Relaxed structures from a DFT study of CH2CH adsorbed on Si-terminated IrSi(011) (axes b < a < c)

They can include metastable forms and reference structures, such as a clean host or a free molecule. Learned potentials proposed many of the starting structures, and made any amorphous part.

A slab (C2H3Ir48Si48), relaxed in rev-vdW-DF2 with the first 48 atoms held:
101
Lattice="13.176 0 0 -5.5698 11.9409 0 0 0 25" pbc="T T F"
Si 6.923 2.416 6
Si -0.296 2.818 6
Si 2.237 5.401 6
Si 8.194 5.803 6
Si -2.449 8.386 6
Si 3.507 8.788 6
Si 6.04 11.371 6
Si -1.179 11.774 6
Ir 0.398 0.6 6.788
Ir 4.62 2.107 6.788
Ir 8.888 3.585 6.788
Ir -0.066 5.092 6.788
Ir 4.201 6.571 6.788
Ir 8.423 8.078 6.788
Ir -0.485 9.556 6.788
Ir 3.737 11.063 6.788
Ir 6.696 0.194 7.05
Ir 10.963 1.672 7.05
Ir 2.009 3.179 7.05
Ir 6.277 4.657 7.05
Ir -2.677 6.164 7.05
Ir 1.59 7.643 7.05
Ir 5.812 9.15 7.05
Ir -3.096 10.628 7.05
Si 2.703 0.961 7.837
Si 8.66 1.364 7.837
Si 11.193 3.947 7.837
Si 3.973 4.349 7.837
Si 6.506 6.932 7.837
Si -0.713 7.334 7.837
Si 1.82 9.917 7.837
Si 7.777 10.319 7.837
Si 12.434 0.724 8.916
Si 5.215 1.126 8.916
Si 7.747 3.709 8.916
Si 0.528 4.111 8.916
Si 3.061 6.694 8.916
Si 9.018 7.096 8.916
Si -1.625 9.68 8.916
Si 4.331 10.082 8.916
Ir 10.131 0.415 9.704
Ir 1.222 1.894 9.704
Ir 5.444 3.401 9.704
Ir 9.712 4.879 9.704
Ir 0.758 6.386 9.704
Ir 5.025 7.864 9.704
Ir -3.929 9.371 9.704
Ir 0.339 10.849 9.704
Ir 7.519 1.498 9.91
Ir -1.377 2.972 9.907
Ir 7.136 5.97 9.861
Ir -1.854 7.473 9.912
Ir 2.429 8.943 9.906
Ir 6.639 10.45 9.922
Ir -2.261 11.934 9.916
Ir 2.837 4.502 9.952
Si 4.852 5.649 10.627
Si 9.503 2.645 10.716
Si -1.198 5.254 10.734
Si 0.122 8.629 10.73
Si 2.63 11.219 10.732
Si -4.55 11.596 10.748
Si 3.528 2.253 10.762
Si 7.3 8.236 10.765
Si 1.35 5.413 11.846
Si 0.079 2.094 11.884
Si 6.084 2.458 11.927
Si 8.602 5.095 11.857
Si 3.926 8.043 11.899
Si -3.259 8.447 11.891
Si -0.805 11.095 11.895
Si 5.253 11.382 11.892
Ir 6.269 4.796 12.348
Ir 2.134 3.2 12.531
Ir 1.576 7.771 12.533
Ir 6.838 0.25 12.575
Ir 10.952 1.804 12.554
Ir 3.576 5.746 12.601
Ir -2.546 6.231 12.594
Ir 5.935 9.154 12.633
Ir -3.099 10.784 12.605
Ir 8.35 2.844 12.76
Ir -0.529 4.29 12.792
Ir 7.98 7.252 12.8
Ir -1.017 8.828 12.791
Ir 3.298 10.244 12.784
Ir 7.472 11.794 12.796
Ir 4.193 1.356 12.851
Si 9.085 0.596 13.396
Si 1.839 1.031 13.444
Si 10.314 4.002 13.408
Si -0.303 6.586 13.41
Si 8.187 9.544 13.421
Si 0.965 9.974 13.389
Si 4.424 3.68 13.61
Si 5.682 6.844 13.554
C 4.339 6.132 14.634
C 4.436 4.728 15.241
H 3.663 6.825 15.152
H 5.348 4.558 15.839
H 3.554 4.503 15.861

A slab (C2H3Ir48Si48), relaxed in rev-vdW-DF2 with the first 48 atoms held:
101
Lattice="13.176 0 0 -5.5698 11.9409 0 0 0 25" pbc="T T F"
Si 6.923 2.416 6
Si -0.296 2.818 6
Si 2.237 5.401 6
Si 8.194 5.803 6
Si -2.449 8.386 6
Si 3.507 8.788 6
Si 6.04 11.371 6
Si -1.179 11.774 6
Ir 0.398 0.6 6.788
Ir 4.62 2.107 6.788
Ir 8.888 3.585 6.788
Ir -0.066 5.092 6.788
Ir 4.201 6.571 6.788
Ir 8.423 8.078 6.788
Ir -0.485 9.556 6.788
Ir 3.737 11.063 6.788
Ir 6.696 0.194 7.05
Ir 10.963 1.672 7.05
Ir 2.009 3.179 7.05
Ir 6.277 4.657 7.05
Ir -2.677 6.164 7.05
Ir 1.59 7.643 7.05
Ir 5.812 9.15 7.05
Ir -3.096 10.628 7.05
Si 2.703 0.961 7.837
Si 8.66 1.364 7.837
Si 11.193 3.947 7.837
Si 3.973 4.349 7.837
Si 6.506 6.932 7.837
Si -0.713 7.334 7.837
Si 1.82 9.917 7.837
Si 7.777 10.319 7.837
Si 12.434 0.724 8.916
Si 5.215 1.126 8.916
Si 7.747 3.709 8.916
Si 0.528 4.111 8.916
Si 3.061 6.694 8.916
Si 9.018 7.096 8.916
Si -1.625 9.68 8.916
Si 4.331 10.082 8.916
Ir 10.131 0.415 9.704
Ir 1.222 1.894 9.704
Ir 5.444 3.401 9.704
Ir 9.712 4.879 9.704
Ir 0.758 6.386 9.704
Ir 5.025 7.864 9.704
Ir -3.929 9.371 9.704
Ir 0.339 10.849 9.704
Ir 7.528 1.521 9.92
Ir -1.377 2.973 9.916
Ir 2.836 4.493 9.909
Ir 7.115 5.957 9.91
Ir -1.84 7.479 9.921
Ir 2.417 8.921 9.903
Ir 6.639 10.463 9.902
Ir -2.261 11.927 9.912
Si 3.507 2.275 10.722
Si 9.536 2.631 10.749
Si 4.825 5.623 10.742
Si 7.328 8.237 10.73
Si 2.625 11.24 10.653
Si -4.563 11.609 10.737
Si -1.178 5.261 10.752
Si 0.136 8.612 10.784
Si 6.124 2.496 11.849
Si 0.074 2.136 11.891
Si 8.608 5.12 11.887
Si 1.442 5.486 11.894
Si 3.899 8.046 11.865
Si -3.205 8.458 11.895
Si -0.77 11.046 11.895
Si 5.207 11.476 11.919
Ir 6.812 0.27 12.456
Ir 5.953 9.226 12.526
Ir 10.951 1.823 12.642
Ir 2.149 3.257 12.571
Ir 6.301 4.821 12.591
Ir -2.526 6.251 12.619
Ir 1.598 7.804 12.629
Ir 3.288 10.234 12.607
Ir -3.088 10.804 12.576
Ir 4.188 1.335 12.767
Ir 8.355 2.844 12.752
Ir -0.502 4.324 12.804
Ir 3.694 5.842 12.81
Ir 8.002 7.312 12.8
Ir -0.973 8.875 12.849
Ir 7.471 11.825 12.799
Si 1.845 1.048 13.402
Si 4.411 3.605 13.401
Si 10.325 4.01 13.428
Si -0.274 6.602 13.437
Si 5.673 7.017 13.4
Si 8.205 9.592 13.389
Si 9.013 0.561 13.598
Si 1.058 10.027 13.622
C 1.199 11.61 14.61
H 5.862 0.043 15.106
C 8.086 0.159 15.238
H 7.913 1.075 15.829
H 3.022 11.362 15.881

A slab (C2H3Ir48Si48), relaxed in rev-vdW-DF2 with the first 48 atoms held:
101
Lattice="13.176 0 0 -5.5698 11.9409 0 0 0 25" pbc="T T F"
Si 6.923 2.416 6
Si -0.296 2.818 6
Si 2.237 5.401 6
Si 8.194 5.803 6
Si -2.449 8.386 6
Si 3.507 8.788 6
Si 6.04 11.371 6
Si -1.179 11.774 6
Ir 0.398 0.6 6.788
Ir 4.62 2.107 6.788
Ir 8.888 3.585 6.788
Ir -0.066 5.092 6.788
Ir 4.201 6.571 6.788
Ir 8.423 8.078 6.788
Ir -0.485 9.556 6.788
Ir 3.737 11.063 6.788
Ir 6.696 0.194 7.05
Ir 10.963 1.672 7.05
Ir 2.009 3.179 7.05
Ir 6.277 4.657 7.05
Ir -2.677 6.164 7.05
Ir 1.59 7.643 7.05
Ir 5.812 9.15 7.05
Ir -3.096 10.628 7.05
Si 2.703 0.961 7.837
Si 8.66 1.364 7.837
Si 11.193 3.947 7.837
Si 3.973 4.349 7.837
Si 6.506 6.932 7.837
Si -0.713 7.334 7.837
Si 1.82 9.917 7.837
Si 7.777 10.319 7.837
Si 12.434 0.724 8.916
Si 5.215 1.126 8.916
Si 7.747 3.709 8.916
Si 0.528 4.111 8.916
Si 3.061 6.694 8.916
Si 9.018 7.096 8.916
Si -1.625 9.68 8.916
Si 4.331 10.082 8.916
Ir 10.131 0.415 9.704
Ir 1.222 1.894 9.704
Ir 5.444 3.401 9.704
Ir 9.712 4.879 9.704
Ir 0.758 6.386 9.704
Ir 5.025 7.864 9.704
Ir -3.929 9.371 9.704
Ir 0.339 10.849 9.704
Ir 7.523 1.511 9.916
Ir -1.379 2.973 9.911
Ir 2.842 4.492 9.912
Ir 7.11 5.965 9.924
Ir -1.854 7.471 9.914
Ir 2.432 8.956 9.916
Ir 6.643 10.461 9.918
Ir -2.254 11.938 9.915
Si 3.516 2.275 10.743
Si -1.191 5.271 10.741
Si 0.129 8.627 10.716
Si 2.623 11.242 10.736
Si -4.545 11.605 10.743
Si 9.505 2.658 10.753
Si 4.782 5.651 10.787
Si 7.319 8.246 10.757
Si 1.436 5.477 11.844
Si 0.107 2.129 11.871
Si 6.134 2.522 11.895
Si 8.607 5.151 11.894
Si 3.982 8.131 11.861
Si -3.197 8.459 11.898
Si -0.755 11.077 11.894
Si 5.277 11.478 11.885
Ir 6.846 0.293 12.601
Ir 10.975 1.866 12.609
Ir 2.168 3.283 12.564
Ir 6.234 4.891 12.573
Ir -2.491 6.252 12.635
Ir 1.724 7.778 12.553
Ir 5.991 9.266 12.626
Ir -3.047 10.802 12.58
Ir -0.48 4.31 12.733
Ir 4.205 1.354 12.807
Ir 8.362 2.911 12.803
Ir 8.016 7.328 12.819
Ir -0.935 8.776 12.797
Ir 3.331 10.311 12.777
Ir 7.515 11.844 12.811
Ir 3.67 5.932 13.15
Si 9.097 0.651 13.4
Si 1.882 1.062 13.416
Si 4.379 3.649 13.443
Si 10.362 4.056 13.428
Si 8.258 9.61 13.425
Si 0.996 9.989 13.39
Si 5.705 7.07 13.48
Si -0.206 6.558 13.626
C 2.255 6.919 14.402
H 2.828 7.607 15.039
C 1.01 6.371 15.106
H 1.094 5.334 15.465
H 0.752 7.016 15.963

A slab (C2H3Ir48Si48), relaxed in rev-vdW-DF2 with the first 48 atoms held:
101
Lattice="13.176 0 0 -5.5698 11.9409 0 0 0 25" pbc="T T F"
Si 6.923 2.416 6
Si -0.296 2.818 6
Si 2.237 5.401 6
Si 8.194 5.803 6
Si -2.449 8.386 6
Si 3.507 8.788 6
Si 6.04 11.371 6
Si -1.179 11.774 6
Ir 0.398 0.6 6.788
Ir 4.62 2.107 6.788
Ir 8.888 3.585 6.788
Ir -0.066 5.092 6.788
Ir 4.201 6.571 6.788
Ir 8.423 8.078 6.788
Ir -0.485 9.556 6.788
Ir 3.737 11.063 6.788
Ir 6.696 0.194 7.05
Ir 10.963 1.672 7.05
Ir 2.009 3.179 7.05
Ir 6.277 4.657 7.05
Ir -2.677 6.164 7.05
Ir 1.59 7.643 7.05
Ir 5.812 9.15 7.05
Ir -3.096 10.628 7.05
Si 2.703 0.961 7.837
Si 8.66 1.364 7.837
Si 11.193 3.947 7.837
Si 3.973 4.349 7.837
Si 6.506 6.932 7.837
Si -0.713 7.334 7.837
Si 1.82 9.917 7.837
Si 7.777 10.319 7.837
Si 12.434 0.724 8.916
Si 5.215 1.126 8.916
Si 7.747 3.709 8.916
Si 0.528 4.111 8.916
Si 3.061 6.694 8.916
Si 9.018 7.096 8.916
Si -1.625 9.68 8.916
Si 4.331 10.082 8.916
Ir 10.131 0.415 9.704
Ir 1.222 1.894 9.704
Ir 5.444 3.401 9.704
Ir 9.712 4.879 9.704
Ir 0.758 6.386 9.704
Ir 5.025 7.864 9.704
Ir -3.929 9.371 9.704
Ir 0.339 10.849 9.704
Ir 7.525 1.503 9.914
Ir -1.379 2.97 9.906
Ir 2.835 4.492 9.906
Ir 7.113 5.962 9.911
Ir -1.856 7.472 9.901
Ir 2.429 8.946 9.89
Ir 6.64 10.46 9.912
Ir -2.258 11.931 9.91
Si 3.516 2.273 10.736
Si -1.168 5.26 10.73
Si 4.815 5.639 10.736
Si 7.311 8.245 10.744
Si 0.132 8.619 10.72
Si 2.627 11.224 10.747
Si -4.554 11.606 10.743
Si 9.502 2.653 10.752
Si 0.104 2.139 11.879
Si 6.151 2.498 11.885
Si 8.602 5.135 11.887
Si 1.408 5.509 11.928
Si 3.92 8.125 11.874
Si -3.239 8.466 11.875
Si -0.768 11.095 11.888
Si 5.258 11.461 11.887
Ir -2.504 6.253 12.546
Ir 1.61 7.838 12.518
Ir 6.846 0.281 12.6
Ir 10.976 1.859 12.596
Ir 2.164 3.276 12.564
Ir 6.292 4.845 12.581
Ir 5.967 9.249 12.602
Ir -3.075 10.808 12.581
Ir 4.203 1.352 12.801
Ir 8.379 2.9 12.817
Ir -0.489 4.324 12.757
Ir 3.678 5.875 12.791
Ir 8.004 7.323 12.804
Ir -1.006 8.823 12.759
Ir 3.318 10.308 12.811
Ir 7.497 11.844 12.807
Si 9.098 0.65 13.41
Si 1.871 1.065 13.405
Si 4.41 3.64 13.398
Si 10.368 4.065 13.428
Si 5.659 7.03 13.412
Si 8.223 9.606 13.413
Si 0.973 9.98 13.411
Si -0.276 6.62 13.642
C -0.106 6.492 15.498
H 1.731 7.544 15.717
H -0.896 5.938 16.022
C 0.919 6.993 16.202
H 0.993 6.867 17.286

A slab (C2H3Ir48Si48), relaxed in rev-vdW-DF2 with the first 48 atoms held:
101
Lattice="13.176 0 0 -5.5698 11.9409 0 0 0 25" pbc="T T F"
Si 6.923 2.416 6
Si -0.296 2.818 6
Si 2.237 5.401 6
Si 8.194 5.803 6
Si -2.449 8.386 6
Si 3.507 8.788 6
Si 6.04 11.371 6
Si -1.179 11.774 6
Ir 0.398 0.6 6.788
Ir 4.62 2.107 6.788
Ir 8.888 3.585 6.788
Ir -0.066 5.092 6.788
Ir 4.201 6.571 6.788
Ir 8.423 8.078 6.788
Ir -0.485 9.556 6.788
Ir 3.737 11.063 6.788
Ir 6.696 0.194 7.05
Ir 10.963 1.672 7.05
Ir 2.009 3.179 7.05
Ir 6.277 4.657 7.05
Ir -2.677 6.164 7.05
Ir 1.59 7.643 7.05
Ir 5.812 9.15 7.05
Ir -3.096 10.628 7.05
Si 2.703 0.961 7.837
Si 8.66 1.364 7.837
Si 11.193 3.947 7.837
Si 3.973 4.349 7.837
Si 6.506 6.932 7.837
Si -0.713 7.334 7.837
Si 1.82 9.917 7.837
Si 7.777 10.319 7.837
Si 12.434 0.724 8.916
Si 5.215 1.126 8.916
Si 7.747 3.709 8.916
Si 0.528 4.111 8.916
Si 3.061 6.694 8.916
Si 9.018 7.096 8.916
Si -1.625 9.68 8.916
Si 4.331 10.082 8.916
Ir 10.131 0.415 9.704
Ir 1.222 1.894 9.704
Ir 5.444 3.401 9.704
Ir 9.712 4.879 9.704
Ir 0.758 6.386 9.704
Ir 5.025 7.864 9.704
Ir -3.929 9.371 9.704
Ir 0.339 10.849 9.704
Ir 7.526 1.506 9.913
Ir -1.38 2.968 9.916
Ir 2.839 4.489 9.918
Ir 7.111 5.958 9.91
Ir -1.85 7.471 9.904
Ir 2.427 8.951 9.915
Ir -2.256 11.926 9.894
Ir 6.645 10.47 9.956
Si 3.511 2.267 10.732
Si -1.17 5.251 10.729
Si 4.82 5.638 10.739
Si 7.33 8.24 10.734
Si 0.128 8.622 10.732
Si 2.615 11.232 10.737
Si -4.523 11.596 10.728
Si 9.505 2.65 10.757
Si 5.201 11.477 11.835
Si 0.079 2.082 11.901
Si 6.124 2.49 11.887
Si 8.583 5.112 11.877
Si 1.445 5.46 11.882
Si 3.912 8.118 11.883
Si -3.251 8.457 11.864
Si -0.779 11.088 11.872
Ir 6.828 0.28 12.592
Ir 10.957 1.845 12.629
Ir 2.126 3.228 12.572
Ir 6.278 4.83 12.588
Ir -2.536 6.244 12.557
Ir 1.596 7.808 12.57
Ir -3.082 10.791 12.552
Ir 5.922 9.274 12.661
Ir 4.175 1.332 12.787
Ir 8.356 2.882 12.812
Ir -0.499 4.314 12.785
Ir 3.678 5.862 12.79
Ir 7.997 7.319 12.772
Ir -1.012 8.834 12.792
Ir 3.288 10.307 12.802
Ir 7.429 11.738 12.804
Si 9.072 0.643 13.429
Si 1.818 0.992 13.419
Si 4.385 3.612 13.396
Si 10.341 4.044 13.415
Si -0.282 6.596 13.399
Si 5.669 7.024 13.405
Si 0.958 9.998 13.412
Si 8.401 9.514 13.652
C 6.43 10.442 14.309
H 5.619 11.035 14.761
C 7.469 9.852 15.255
H 7.128 8.965 15.812
H 7.897 10.602 15.937
